Relaxed structures: amorphous SiO2/HfO2 with an oxide layer of 50% Na and 50% V

Each slab has the added oxide between SiO2 below and HfO2 above. Learned potentials melted, quenched and relaxed it. DFT then relaxed only its middle, for up to 12 steps.

A slab (Hf24Na4O108Si24V4), relaxed in r2SCAN:
164
Lattice="10.5 0 0 0 10.5 0 0 0 29" pbc="T T F"
O 5.556 5.339 5.352
O 2.915 6.08 5.379
O 3.831 10.454 5.391
O 4.749 7.971 5.473
O 6.627 9.704 5.495
O 1.243 9.675 5.626
O 7.293 3.114 5.904
Si 4.431 6.442 5.857
O 9.223 9.119 5.894
Si 5.069 9.499 5.931
O 1.045 4.351 6.013
O 0.517 7.113 6.011
Si 2.395 0.167 6.19
O 1.891 1.73 6.245
O 9.864 2.401 6.316
Si 1.555 5.878 6.268
Si 6.113 4.17 6.351
Si 0.204 8.68 6.403
Si 7.862 9.688 6.572
Si 0.844 2.901 6.749
O 4.822 3.277 6.823
Si 8.362 2.306 6.882
O 8.015 0.734 7.061
O 4.457 6.346 7.472
O 5.171 9.845 7.53
O 6.718 4.893 7.689
O 2.683 10.059 7.676
O 1.917 5.953 7.85
O 7.599 8.615 7.787
O 0.293 8.938 8.01
Si 4.509 2.993 8.402
O 8.348 3.036 8.353
O 0.941 3.118 8.363
Si 3.371 5.82 8.534
Si 4.021 10.445 8.512
O 3.85 1.557 8.601
Si 7.117 3.914 8.933
O 3.652 4.265 8.952
O 5.872 2.911 9.268
Si 7.667 8.304 9.361
Si 10.411 9.442 9.491
O 9.675 0.4 9.577
O 6.979 6.881 9.671
O 3.46 6.778 9.794
O 9.204 8.399 9.911
Si 0.803 3.162 9.998
O 6.694 9.309 10.143
O 4.271 10.047 10.056
O 7.476 4.538 10.36
O 1.26 9.701 10.397
O 1.799 1.956 10.509
O 9.824 2.764 10.586
O 1.109 4.651 10.62
Si 9.476 1.23 10.979
Si 6.841 5.902 10.957
Si 5.368 9.359 11.066
Si 3.969 6.635 11.319
Si 1.596 0.536 11.363
O 5.27 5.616 11.369
Na 4.68 1.883 11.643
O 8.088 0.866 11.671
O 4.676 8.042 11.664
O 10.423 6.846 11.898
Si 1.068 5.641 11.954
O 0.126 0.771 12.077
O 2.624 6.202 12.125
O 7.737 6.456 12.149
O 2.841 0.423 12.324
O 5.965 10.187 12.325
Si 9.022 7.266 12.744
O 8.514 8.849 12.719
Si 7.572 10.255 12.802
O 0.701 4.739 13.252
O 4.43 1.938 13.881
O 8.636 3.834 13.883
O 3.686 9.204 13.964
O 7.709 0.458 14.214
V 3.412 0.668 14.197
O 9.307 6.6 14.211
Na 10.113 1.323 14.41
V 9.796 4.834 14.396
O 2.016 1.268 14.802
O 6.323 8.818 14.833
Na 6.578 2.434 15.321
V 4.68 8.881 15.288
O 4.355 0.134 15.795
O 10.33 4.226 15.855
O 4.308 7.377 15.946
O 9.457 0.141 16.135
Na 2.3 3.25 16.097
Hf 7.598 9.941 16.115
O 6.691 0.868 17.119
O 6.095 3.216 17.502
O 8.43 8.665 17.482
O 8.896 2.343 17.643
O 5.927 9.02 17.586
O 0.954 2.252 17.724
O 3.579 5.288 17.696
O 3.816 2.34 17.822
O 8.783 5.728 17.758
O 0.797 5.785 17.811
O 3.467 9.161 17.773
Hf 4.675 0.325 17.944
Hf 10.122 0.628 17.943
O 5.912 5.673 17.946
O 0.581 9.177 17.877
Hf 4.648 7.317 18.02
Hf 9.961 4.034 18.062
Hf 9.96 7.412 18.196
V 4.795 4.028 18.318
Hf 7.341 2.142 18.963
O 8.521 0.353 19.199
Hf 7.314 9.115 19.238
Hf 2.249 2.18 19.318
Hf 2.142 5.603 19.293
Hf 7.402 5.697 19.295
Hf 2.068 9.186 19.269
O 3.217 7.326 19.419
O 3.274 0.435 19.458
O 8.421 3.909 19.469
O 5.969 0.457 19.602
O 0.794 0.486 19.72
O 0.731 3.949 19.701
O 3.353 3.913 19.665
O 5.961 7.511 19.701
O 8.537 7.455 19.66
O 5.889 3.919 19.766
O 0.742 7.434 19.781
O 1.874 2.19 21.39
O 7.124 2.19 21.388
O 1.875 5.69 21.392
O 7.125 5.691 21.39
O 1.878 9.185 21.395
O 7.126 9.188 21.391
O 4.598 2.198 21.584
O 9.847 2.189 21.582
O 4.596 5.7 21.586
O 9.848 5.693 21.586
O 4.598 9.195 21.586
O 9.849 9.189 21.586
Hf 0.463 0.44 21.873
Hf 5.713 0.446 21.872
Hf 0.463 3.941 21.873
Hf 5.712 3.949 21.872
Hf 0.467 7.441 21.878
Hf 5.715 7.447 21.875
Hf 3.127 2.196 22.974
Hf 8.375 2.189 22.973
Hf 3.127 5.697 22.978
Hf 8.378 5.691 22.975
Hf 3.13 9.194 22.979
Hf 8.379 9.189 22.975
O 1.832 0.446 23.348
O 7.08 0.444 23.347
O 1.831 3.946 23.348
O 7.081 3.944 23.346
O 7.086 7.442 23.349
O 4.273 0.448 23.397
O 9.523 0.44 23.397
O 4.274 3.948 23.398
O 9.522 3.938 23.396
O 1.836 7.441 23.354
O 4.279 7.448 23.405
O 9.527 7.442 23.403

A slab (Hf24Na4O108Si24V4), relaxed in r2SCAN:
164
Lattice="10.5 0 0 0 10.5 0 0 0 29" pbc="T T F"
O 7.792 6.409 5.252
O 9.318 0.576 5.366
O 4.4 3.028 5.442
O 6.5 4.325 5.405
O 5.131 6.697 5.36
O 0.735 9.336 5.39
O 9.634 3.344 5.536
O 1.735 3.892 5.627
O 2.828 7.731 5.649
O 7.236 1.981 5.691
O 10.344 5.91 5.743
Si 6.416 5.857 5.827
Si 8.843 1.992 6.026
Si 5.953 2.95 6.007
O 9.013 8.357 6.005
Si 0.259 4.372 6.146
Si 9.833 9.723 6.102
Si 9.035 6.769 6.207
Si 2.049 9.017 6.247
Si 3.193 3.701 6.355
O 2.794 10.474 6.354
Si 3.943 6.858 6.463
O 3.531 5.275 6.836
O 3.059 2.506 7.478
O 6.294 5.914 7.456
O 9.304 1.963 7.595
O 5.747 2.725 7.596
Si 2.815 0.906 7.707
O 4.352 7.884 7.699
O 1.593 8.544 7.73
O 9.842 10.011 7.702
O 0.318 4.396 7.774
O 8.743 6.346 7.78
Si 10.226 0.905 8.429
O 1.346 0.961 8.398
O 3.918 0.04 8.592
Si 7.461 5.685 8.558
O 7.516 4.09 8.875
Si 4.251 8.973 8.942
Si 6.34 2.983 9.088
O 1.483 6.3 9.157
Si 1.571 7.934 9.22
Si 0.481 4.985 9.32
Na 3.566 5.07 9.49
O 5.668 9.045 9.675
O 6.99 1.692 9.816
O 6.904 6.536 9.784
O 9.788 0.946 9.938
O 3.031 8.337 9.854
O 5.168 3.585 9.985
O 0.33 8.518 10.031
O 9.616 5.438 10.099
O 1.296 4.03 10.361
O 8.213 8.89 10.548
Si 6.652 9.086 10.964
Si 9.696 8.665 11.186
Si 6.392 6.301 11.298
O 3.339 3.011 11.436
O 5.025 5.473 11.426
Si 9.976 1.027 11.538
Si 7.038 1.497 11.452
Si 9.235 5.722 11.699
O 0.815 1.874 11.826
Si 1.769 3.205 11.776
Si 4.853 3.669 11.751
O 6.508 10.48 11.751
O 6.164 7.814 11.891
O 8.557 1.644 12.031
O 7.642 5.585 12.01
O 9.686 7.266 12.009
O 6.075 2.591 12.098
O 10.094 9.976 12.06
O 9.899 4.58 12.552
O 1.752 3.842 13.268
O 4.646 4.128 13.335
Na 4.223 6.594 13.433
V 0.109 4.19 14.186
O 9.835 2.91 14.837
O 3.925 1.685 15.01
Hf 3.842 3.752 15.063
O 10.365 5.469 15.115
O 2.841 5.597 15.065
O 1.45 0.57 15.247
O 4.859 7.079 15.669
V 2.629 1.304 16.058
Na 6.839 6.076 16.123
Na 9.956 1.145 16.197
O 2.185 3.067 16.276
O 5.32 4.076 16.287
V 3.352 6.722 16.268
O 2.315 8.085 16.355
O 5.498 9.49 16.648
O 2.986 0.361 17.526
O 3.288 5.638 17.706
O 7.481 4.956 17.986
O 7.208 7.713 18.01
O 0.173 10.192 17.971
O 0.239 2.423 18.128
O 7.431 2.414 18.079
O 0.252 4.921 18.074
V 5.776 9.008 18.109
O 7.489 10.15 18.092
Hf 5.765 3.64 18.195
O 0.227 7.717 18.179
Hf 1.935 8.975 18.204
O 3.859 2.805 18.294
O 4.038 8.178 18.309
Hf 1.953 3.764 18.354
Hf 9.096 3.768 18.542
Hf 9.072 8.983 18.565
O 5.377 10.418 19.282
Hf 3.743 1.174 19.526
O 5.437 5.18 19.468
Hf 0.335 1.022 19.61
Hf 7.302 1.038 19.579
Hf 0.352 6.285 19.603
Hf 7.248 6.328 19.587
Hf 3.837 6.529 19.582
O 2.118 5.165 19.84
O 2.092 10.396 19.778
O 5.64 2.346 20.026
O 1.997 2.439 20.01
O 9.055 5.165 19.961
O 2.053 7.708 19.956
O 9.106 10.39 19.989
O 9.037 2.411 20.079
O 5.647 7.617 20.116
O 8.966 7.657 20.066
O 0.31 1.262 21.721
O 3.807 1.263 21.721
O 7.308 1.264 21.723
O 0.31 6.514 21.713
O 3.81 6.515 21.713
O 7.311 6.515 21.715
O 0.31 3.789 21.911
O 3.807 3.789 21.908
O 7.308 3.791 21.91
O 0.309 9.041 21.911
O 3.814 9.042 21.91
O 7.313 9.043 21.907
Hf 2.058 2.672 22.203
Hf 5.557 2.675 22.2
Hf 9.058 2.674 22.202
Hf 2.062 7.926 22.194
Hf 5.563 7.926 22.194
Hf 9.06 7.926 22.196
Hf 0.31 0.009 23.305
Hf 3.812 0.01 23.304
Hf 7.311 0.01 23.304
Hf 0.311 5.262 23.298
Hf 3.809 5.262 23.296
Hf 7.31 5.263 23.298
O 2.057 1.302 23.679
O 5.555 1.307 23.677
O 9.062 1.305 23.677
O 2.06 4.112 23.728
O 5.557 4.117 23.722
O 9.058 4.115 23.726
O 2.058 6.555 23.666
O 5.56 6.558 23.668
O 9.062 6.556 23.67
O 2.062 9.36 23.724
O 5.565 9.363 23.726
O 9.058 9.361 23.729

A slab (Hf24Na4O108Si24V4), relaxed in r2SCAN:
164
Lattice="10.5 0 0 0 10.5 0 0 0 29" pbc="T T F"
O 3.676 7.601 5.244
O 3.082 10.198 5.377
O 2.122 2.226 5.54
O 2.661 4.949 5.534
O 5.307 5.463 5.459
O 0.123 4.007 5.735
Si 3.829 6.07 5.841
O 5.762 9.239 5.75
Si 4.127 9.036 5.923
O 0.396 0.261 5.968
O 7.866 4.524 5.993
O 7.292 7.121 5.984
O 8.358 9.813 6.047
Si 1.979 0.696 6.116
O 8.884 2.026 6.093
Si 1.704 3.715 6.097
Si 6.698 5.622 6.34
Si 9.169 3.607 6.418
Si 7.172 8.71 6.416
Si 9.377 0.523 6.546
O 3.804 6.419 7.424
O 4.008 9.13 7.539
O 2.336 0.606 7.711
O 1.901 3.538 7.7
O 6.119 5.39 7.892
O 9.402 3.874 8.003
O 7.287 8.563 8.05
O 9.405 0.626 8.173
O 8.967 6.445 8.287
Si 3.455 10.267 8.535
Si 4.685 5.792 8.615
Si 9.754 5.168 8.908
O 0.86 5.498 8.96
Si 8.414 7.812 8.961
O 4.608 0.813 9.057
Si 1.974 4.33 9.089
O 3.565 4.711 9.251
O 9.552 8.905 9.418
Si 9.618 0.039 9.661
O 4.963 6.764 9.858
O 2.846 9.573 9.879
O 1.107 3.495 10.211
O 0.42 0.796 10.274
O 2.817 1.871 10.264
O 7.661 7.333 10.343
O 9.311 4.95 10.433
Si 4.333 1.488 10.501
O 8.449 0.393 10.744
Si 1.339 2.01 10.82
O 5.278 2.714 10.802
O 6.784 4.75 11.033
Na 6.4 9.298 11.264
Si 4.615 6.888 11.449
Si 7.328 6.211 11.505
Si 3.225 9.605 11.488
O 4.33 0.353 11.663
O 4.287 8.415 11.719
Si 6.289 3.431 11.841
Si 9.858 5.278 11.933
O 3.423 5.914 11.868
O 0.734 6.12 11.869
O 7.503 2.413 12.063
Si 8.238 1.014 12.275
O 6.019 6.801 12.263
O 1.403 2.124 12.413
O 8.583 6.106 12.514
O 2.022 9.513 12.492
O 10.087 3.951 12.803
Si 2.076 5.978 12.786
O 7.359 10.306 12.998
O 9.437 1.155 13.326
O 5.608 3.781 13.26
Si 0.941 3.29 13.428
O 2.006 4.519 13.511
O 10.042 8.566 13.496
O 2.164 7.216 13.79
V 1.101 8.809 14.113
O 3.616 1.995 14.383
Hf 8.732 9.847 14.436
O 0.99 0.011 14.631
V 4.729 3.266 14.774
O 0.71 2.66 14.903
O 8.444 3.559 15.07
Na 5.898 0.287 15.374
V 9.326 2.277 15.404
O 8.181 0.984 15.533
O 3.862 4.48 15.56
Hf 2.313 1.108 15.726
O 0.925 8.313 15.721
O 7.636 8.905 15.673
Na 2.83 6.616 15.828
O 5.618 2.625 16.067
O 3.765 10.23 16.175
O 4.854 7.844 16.294
O 9.745 2.416 17.114
O 2.378 2.629 17.181
Na 7.702 3.885 17.324
V 4.289 8.91 17.336
O 1.64 0.233 17.396
O 5.756 4.981 17.505
O 9.716 5.077 17.479
O 2.389 5.253 17.648
O 9.497 7.791 17.575
O 9.469 10.285 17.589
Hf 4.084 3.98 17.687
O 2.598 8.223 17.676
Hf 7.858 9.028 17.703
O 5.898 9.916 17.681
Hf 0.72 3.891 17.925
Hf 0.639 8.945 17.881
O 7.524 2.053 18.733
O 7.452 7.441 18.826
O 4.33 2.272 18.872
O 4.516 7.544 18.92
Hf 9.337 1.2 19.006
Hf 9.416 6.296 19.008
Hf 5.903 0.92 19.11
Hf 2.383 1.119 19.055
Hf 6.01 6.114 19.109
Hf 2.629 6.642 19.142
O 0.638 2.314 19.253
O 0.768 7.465 19.287
O 4.103 5.003 19.533
O 7.741 10.172 19.522
O 3.999 10.306 19.484
O 0.634 4.967 19.597
O 7.748 5.039 19.575
O 0.746 10.226 19.575
O 2.421 0.904 21.184
O 5.921 0.907 21.178
O 9.412 0.906 21.18
O 2.423 6.156 21.188
O 5.926 6.158 21.19
O 9.415 6.157 21.192
O 2.426 3.627 21.377
O 5.923 3.63 21.382
O 9.421 3.63 21.38
O 2.425 8.877 21.38
O 5.927 8.876 21.383
O 9.424 8.876 21.38
Hf 0.674 4.744 21.669
Hf 4.175 4.743 21.671
Hf 7.672 4.747 21.674
Hf 0.673 9.992 21.665
Hf 4.176 9.991 21.664
Hf 7.674 9.993 21.664
Hf 2.424 2.154 22.767
Hf 5.922 2.152 22.767
Hf 9.42 2.156 22.766
Hf 2.425 7.406 22.772
Hf 5.926 7.406 22.776
Hf 9.423 7.407 22.776
O 0.666 0.859 23.137
O 4.176 0.857 23.137
O 7.669 0.86 23.138
O 0.675 6.109 23.143
O 4.174 6.109 23.146
O 0.675 3.3 23.189
O 4.171 3.299 23.196
O 7.672 3.302 23.196
O 7.671 6.11 23.154
O 0.674 8.552 23.194
O 4.175 8.551 23.194
O 7.677 8.555 23.198

A slab (Hf24Na4O108Si24V4), relaxed in r2SCAN:
164
Lattice="10.5 0 0 0 10.5 0 0 0 29" pbc="T T F"
O 2.317 4.683 5.118
O 4.77 3.497 5.312
O 10.159 4.002 5.281
O 4.715 6.122 5.389
O 7.372 3.883 5.67
Si 3.841 4.795 5.711
O 1.594 2.268 5.892
Si 1.159 3.825 5.907
O 6.919 7.622 5.923
O 6.469 1.469 6.144
Si 6.066 3.047 6.195
Si 8.874 3.632 6.232
O 2.811 0.039 6.264
O 8.157 9.908 6.265
Si 5.41 7.195 6.399
O 8.982 2.022 6.526
O 4.389 8.449 6.467
O 9.612 7.793 6.679
Si 7.846 0.887 6.821
Si 8.081 8.376 6.806
Si 2.26 1.358 7.041
Si 3.17 9.232 7.158
O 3.602 4.779 7.31
O 1.856 8.238 7.324
O 1.033 4.197 7.494
O 8.996 4.578 7.555
O 5.712 3.369 7.767
Si 0.318 7.854 7.8
O 3.384 2.216 7.853
O 5.585 6.609 7.914
O 1.217 0.791 8.144
Si 4.162 3.597 8.252
O 7.768 0.681 8.407
Si 10.361 4.846 8.408
O 7.567 8.204 8.366
O 3.718 9.927 8.534
O 0.245 6.421 8.573
O 10.392 9.069 8.776
Si 6.36 7.395 9.097
Si 0.505 10.487 9.338
O 4.092 3.924 9.835
O 10.079 4.047 9.793
O 5.318 8.375 9.847
O 5.729 0.49 9.923
O 10.14 1.257 9.906
Si 4.622 9.828 9.879
Si 7.352 0.518 9.952
O 1.822 2.846 10.032
O 6.928 6.389 10.24
Si 0.252 2.691 10.385
O 7.967 9.591 10.397
O 1.321 9.941 10.634
Si 2.785 3.944 10.829
O 7.858 1.505 11.127
O 2.194 5.328 11.244
O 3.789 10.047 11.254
O 9.066 7.454 11.492
Si 7.553 6.757 11.685
Na 0.729 6.872 11.749
Si 8.342 8.931 11.806
Si 2.312 10.033 11.903
O 0.256 2.699 12.012
O 2.982 3.113 12.299
O 6.979 8.152 12.343
O 7.479 5.551 12.706
O 9.078 10.028 12.695
O 2.013 0.82 12.834
V 8.08 1.077 12.919
Si 1.611 2.384 12.877
O 7.109 2.902 12.924
O 2.163 8.785 12.892
O 6.727 0.447 13.519
Na 4.834 1.759 13.543
Na 2.382 5.142 13.737
V 7.042 4.249 13.801
O 9.062 1.768 14.138
O 0.81 6.953 14.148
O 1.272 2.97 14.332
Si 1.962 7.99 14.311
O 5.352 4.171 14.358
O 3.361 7.195 14.661
O 8.191 4.109 15.002
Hf 10.045 3.109 15.34
O 3.577 0.631 15.463
O 1.935 9.051 15.667
Si 4.869 4.051 15.93
O 3.349 4.641 15.939
O 5.298 2.571 16.415
O 0.034 4.723 16.431
Hf 3.723 6.58 16.48
V 3.126 10.07 16.541
O 5.564 5.415 16.628
O 4.359 8.729 16.678
O 10.232 1.83 16.781
O 2.164 6.687 17.853
O 1.961 0.232 17.972
Na 0.55 8.631 17.964
O 4.519 0.198 18.088
Hf 0.662 5.223 18.157
O 7.126 0.065 18.344
O 1.928 3.473 18.268
O 7.097 3.573 18.309
O 7.04 7.26 18.327
Hf 5.607 1.993 18.377
O 4.602 7.006 18.372
Hf 5.614 8.877 18.441
Hf 0.603 1.967 18.509
O 4.621 3.782 18.455
Hf 5.886 5.378 18.715
O 9.914 6.637 18.848
O 10.057 3.726 19.106
O 9.272 9.262 19.436
O 9.309 1.365 19.57
V 8.161 0.003 19.746
Hf 3.087 0.089 19.763
Hf 8.282 3.331 19.83
Hf 3.197 3.687 19.847
Hf 3.067 7.09 19.81
Hf 8.363 7.304 19.772
O 4.218 1.849 19.924
O 4.313 8.901 19.924
O 6.931 1.788 20.246
O 1.799 5.378 20.201
O 4.409 5.426 20.22
O 7.39 5.354 20.194
O 1.835 8.79 20.186
O 1.694 1.708 20.271
O 6.965 8.96 20.282
O 2.932 0.086 21.897
O 8.183 0.079 21.905
O 2.93 3.587 21.901
O 8.181 3.584 21.904
O 2.926 7.095 21.899
O 8.178 7.083 21.903
O 0.406 0.086 22.092
O 5.657 0.085 22.098
O 0.405 3.587 22.093
O 5.657 3.586 22.098
O 0.401 7.088 22.093
O 5.652 7.086 22.095
Hf 1.522 1.837 22.382
Hf 6.772 1.835 22.391
Hf 1.519 5.339 22.384
Hf 6.769 5.337 22.389
Hf 1.521 8.837 22.381
Hf 6.771 8.835 22.388
Hf 4.185 0.084 23.483
Hf 9.44 0.083 23.484
Hf 4.185 3.585 23.485
Hf 9.437 3.584 23.486
Hf 4.182 7.087 23.483
Hf 9.435 7.085 23.485
O 0.086 1.834 23.906
O 2.894 1.838 23.854
O 5.334 1.835 23.911
O 8.146 1.837 23.86
O 0.084 5.336 23.908
O 2.89 5.341 23.855
O 5.331 5.336 23.911
O 8.144 5.337 23.859
O 0.086 8.836 23.908
O 2.893 8.842 23.855
O 5.333 8.834 23.911
O 8.144 8.835 23.861

A slab (Hf24Na4O108Si24V4), relaxed in r2SCAN:
164
Lattice="10.5 0 0 0 10.5 0 0 0 29" pbc="T T F"
O 1.498 8.148 5.141
O 9.318 9.075 5.243
O 4.139 8.991 5.271
O 6.758 9.815 5.511
O 3.448 6.298 5.561
Si 2.994 7.885 5.745
Si 0.307 8.926 5.933
O 0.81 10.486 6.036
Si 5.265 9.789 6.197
Si 8.231 9.89 6.17
O 5.073 0.924 6.372
O 8.931 0.849 6.561
O 4.364 3.748 6.602
O 0.397 2.699 6.814
Si 3.603 5.219 6.822
Si 0.012 1.104 6.924
Si 4.455 2.186 7.209
O 2.082 4.79 7.253
O 2.952 1.601 7.407
O 2.825 8.132 7.352
O 10.45 8.149 7.351
O 5.263 8.869 7.575
O 8.076 9.159 7.603
Si 1.056 3.74 7.922
O 4.382 6.175 7.93
O 8.307 6.559 8.022
Si 4.171 7.804 8.211
Si 9.045 8.014 8.18
O 0.596 0.721 8.422
O 5.297 2.321 8.608
Si 2.056 1.378 8.74
O 6.665 4.502 8.723
O 10.365 4.466 8.729
O 1.72 2.94 9.118
Si 7.585 5.732 9.285
Si 5.921 3.357 9.632
O 9.211 8.292 9.728
O 4.071 7.977 9.792
O 2.981 1.148 10.067
Si 10.135 4.408 10.328
O 8.801 5.324 10.297
O 7.107 2.735 10.518
O 4.607 3.614 10.514
O 6.76 6.364 10.615
Si 3.697 2.321 11.136
O 9.62 3.07 11.115
O 0.796 5.162 11.136
Si 3.749 7.628 11.34
Si 9.123 8.575 11.287
O 3.193 6.1 11.502
O 8.037 9.735 11.649
Si 8.101 2.998 11.747
O 2.521 3.317 11.726
O 0.065 9.156 11.668
O 2.634 8.751 11.783
Si 2.194 4.867 11.922
Si 7.617 6.097 12.045
O 8.861 7.183 12.061
O 4.507 1.524 12.191
O 4.971 7.972 12.316
O 7.805 4.467 12.479
Si 1.28 8.785 12.62
O 7.861 1.741 12.762
Si 7.849 0.123 12.998
O 1.032 7.378 13.329
Na 3.63 0.033 13.383
O 1.965 4.996 13.543
O 6.942 6.599 13.464
O 1.302 9.958 13.771
O 6.632 9.975 13.876
O 9.156 10.402 13.934
O 0.138 2.975 14.112
Hf 5.803 8.105 14.086
Si 1.284 6.177 14.357
O 3.732 8.509 14.659
Si 0.009 10.187 14.739
Na 7.889 4.956 14.964
O 10.322 5.891 15.067
O 4.799 6.229 15.175
O 3.761 1.222 15.363
O 10.296 8.796 15.581
O 0.239 0.915 15.743
V 0.173 2.697 15.663
O 2.122 6.657 15.657
V 3.802 7.316 15.864
Na 6.58 0.938 15.993
V 3.59 2.587 16.183
O 1.888 3.345 16.211
O 5.1 3.382 16.223
O 9.172 3.376 16.215
O 5.59 8.383 16.239
V 10.061 7.21 16.273
O 8.505 7.074 16.632
O 3.517 7.528 17.737
O 0.397 7.416 17.785
O 3.557 2.199 17.907
O 7.144 2.309 17.977
O 6.923 10.117 17.985
O 0.169 2.329 18.082
O 7.163 4.854 18.109
O 3.597 10.051 18.119
O 3.63 4.735 18.173
O 0.136 4.832 18.185
Hf 5.323 8.942 18.156
Na 8.884 9.006 18.159
O 0.384 10.061 18.16
Hf 8.893 3.49 18.338
Hf 5.511 3.584 18.346
Hf 1.802 3.565 18.482
Hf 1.906 8.876 18.489
O 5.573 7.296 19.313
O 8.846 7.257 19.549
Hf 0.094 0.892 19.612
Hf 7.178 0.871 19.583
Hf 0.091 6.227 19.627
Hf 3.673 6.151 19.554
Hf 3.667 0.928 19.674
O 5.354 2.11 19.75
Hf 7.245 6.131 19.68
O 8.87 2.106 19.796
O 1.922 7.342 19.81
O 1.948 2.089 19.863
O 1.918 4.848 20.085
O 5.391 4.844 20.067
O 8.903 4.774 20.092
O 1.972 10.048 20.138
O 5.358 10.056 20.075
O 8.876 10.166 20.104
O 0.158 0.729 21.748
O 3.643 0.721 21.743
O 7.163 0.723 21.748
O 0.159 5.978 21.743
O 3.659 5.974 21.746
O 7.141 5.977 21.748
O 3.652 3.445 21.93
O 0.153 3.455 21.946
O 7.147 3.451 21.936
O 0.158 8.701 21.935
O 3.656 8.697 21.937
O 7.159 8.701 21.945
Hf 1.906 4.568 22.227
Hf 5.398 4.57 22.231
Hf 8.9 4.566 22.228
Hf 1.907 9.819 22.229
Hf 5.406 9.812 22.227
Hf 8.909 9.82 22.235
Hf 0.154 1.982 23.332
Hf 3.65 1.981 23.324
Hf 7.15 1.984 23.326
Hf 0.158 7.234 23.326
Hf 3.655 7.23 23.33
Hf 7.154 7.23 23.332
O 1.902 0.69 23.704
O 5.4 0.69 23.691
O 8.908 0.692 23.706
O 1.907 5.941 23.698
O 5.4 5.938 23.709
O 8.903 5.941 23.695
O 1.907 3.132 23.755
O 5.397 3.131 23.755
O 8.896 3.131 23.754
O 1.905 8.383 23.756
O 5.404 8.38 23.757
O 8.91 8.38 23.758

A slab (Hf24Na4O108Si24V4), relaxed in r2SCAN:
164
Lattice="10.5 0 0 0 10.5 0 0 0 29" pbc="T T F"
O 9.98 6.447 5.133
O 8.835 9.25 5.153
O 1.002 4.284 5.479
O 8.344 1.584 5.56
Si 9.176 7.733 5.771
O 4.013 0.08 5.934
O 3.7 4.014 5.896
O 8.813 4.104 5.874
O 5.351 8.254 5.927
O 2.123 1.965 5.999
Si 10.143 5.045 5.973
O 7.734 7.048 5.963
Si 8.335 0.041 6.082
O 6.27 3.27 6.144
Si 2.203 3.553 6.304
Si 7.845 2.907 6.395
O 1.362 9.98 6.358
O 6.756 10.362 6.421
O 5.545 5.747 6.514
Si 2.582 0.539 6.587
Si 6.294 7.138 6.644
Si 5.262 9.753 6.55
Si 5.084 4.227 6.712
O 10.095 8.07 7.068
O 9.394 0.018 7.337
Si 0.196 9.522 7.423
O 10.331 5.324 7.575
O 1.98 3.914 7.892
O 7.871 2.614 8.01
O 4.989 9.603 8.137
O 2.798 0.661 8.186
O 6.611 7.559 8.191
O 4.756 4.007 8.282
Si 0.583 4.335 8.622
O 10.26 2.956 8.795
O 0.914 9.46 8.872
Si 5.55 8.388 9.068
Si 8.748 2.752 9.341
Si 2.18 10.347 9.443
O 4.444 7.277 9.556
Si 4.618 3.965 9.896
O 0.734 5.008 10.078
O 8.526 1.388 10.209
O 3.208 4.624 10.232
O 2.989 9.176 10.151
O 8.391 3.987 10.316
O 4.549 2.423 10.437
O 6.17 9.126 10.355
O 2.271 0.968 10.627
O 5.677 4.814 10.828
Si 3.455 7.78 10.754
Si 1.993 5.231 11.059
O 2.235 6.837 11.177
Si 3.649 1.448 11.385
Si 8.838 1.277 11.792
Si 5.457 9.357 11.791
O 4.658 0.263 11.88
Si 8.768 4.121 11.935
O 4.378 8.163 12.034
O 9.3 10.193 12.028
O 9.555 2.655 12.235
Si 5.941 4.806 12.448
O 9.487 5.402 12.394
O 2.023 4.592 12.542
O 3.101 2.169 12.719
O 7.268 3.895 12.694
O 6.667 9.186 12.842
O 7.633 1.065 12.941
Na 10.218 7.31 12.904
Si 8.058 9.964 13.13
O 4.62 4.199 13.165
O 6.206 6.211 13.257
Si 3.094 3.662 13.353
O 1.453 7.913 14.13
O 8.736 9.33 14.419
Na 6.951 2.481 14.628
O 4.332 7.678 14.83
O 2.693 3.601 14.908
V 5.847 6.875 14.895
V 2.528 7.614 15.358
Na 0.461 9.828 15.413
O 6.502 0.205 15.54
O 6.955 7.984 15.513
Na 4.21 10.201 15.561
O 4.956 2.467 15.677
V 7.682 9.707 16.042
O 5.783 5.69 16.075
O 2.189 6.183 16.205
O 2.594 1.263 16.331
V 3.487 2.761 16.289
O 2.406 8.942 16.335
O 9.056 0.219 16.386
O 3.476 4.041 17.587
O 7.271 9.51 17.786
O 7.715 4.468 18.019
O 4.216 9.744 18.044
O 0.489 4.53 18.061
O 7.681 6.967 18.107
O 0.611 9.822 18.06
O 7.559 1.607 18.215
O 4.218 1.734 18.161
O 0.58 1.791 18.155
Hf 2.2 5.756 18.235
Hf 6.011 5.787 18.22
O 4.145 6.746 18.188
O 0.469 7.026 18.151
Hf 2.354 0.427 18.308
Hf 9.47 0.577 18.381
Hf 9.35 5.681 18.545
Hf 5.821 0.468 18.564
O 5.693 4.256 19.496
Hf 3.986 3.139 19.6
Hf 7.574 3.113 19.579
Hf 0.594 3.178 19.614
Hf 4.096 8.299 19.56
Hf 7.581 8.331 19.631
Hf 0.602 8.412 19.585
O 9.24 9.536 19.698
O 2.344 4.326 19.826
O 2.395 9.485 19.785
O 5.891 9.522 19.949
O 2.354 1.724 19.999
O 9.319 4.286 19.978
O 2.308 7.015 19.989
O 5.917 6.971 20.008
O 5.83 1.788 20.12
O 9.332 1.798 20.063
O 9.306 7.016 20.113
O 0.58 2.905 21.72
O 4.079 2.904 21.724
O 7.583 2.908 21.726
O 0.585 8.155 21.733
O 4.094 8.158 21.731
O 7.589 8.159 21.736
O 0.585 0.381 21.915
O 4.085 0.382 21.921
O 7.585 0.385 21.927
O 0.585 5.634 21.919
O 4.085 5.634 21.918
O 7.585 5.635 21.926
Hf 2.334 1.499 22.205
Hf 5.834 1.5 22.212
Hf 9.336 1.5 22.208
Hf 2.336 6.75 22.213
Hf 5.836 6.751 22.218
Hf 9.336 6.754 22.218
Hf 0.583 4.163 23.303
Hf 4.081 4.164 23.305
Hf 7.583 4.165 23.31
Hf 0.587 9.418 23.311
Hf 4.086 9.416 23.313
Hf 7.586 9.417 23.317
O 2.333 0.068 23.736
O 5.833 0.067 23.741
O 9.34 0.068 23.738
O 2.332 2.875 23.674
O 5.832 2.874 23.679
O 9.334 2.876 23.677
O 2.334 5.314 23.734
O 5.831 5.314 23.741
O 9.336 5.315 23.738
O 2.338 8.126 23.682
O 5.837 8.127 23.687
O 9.337 8.127 23.69
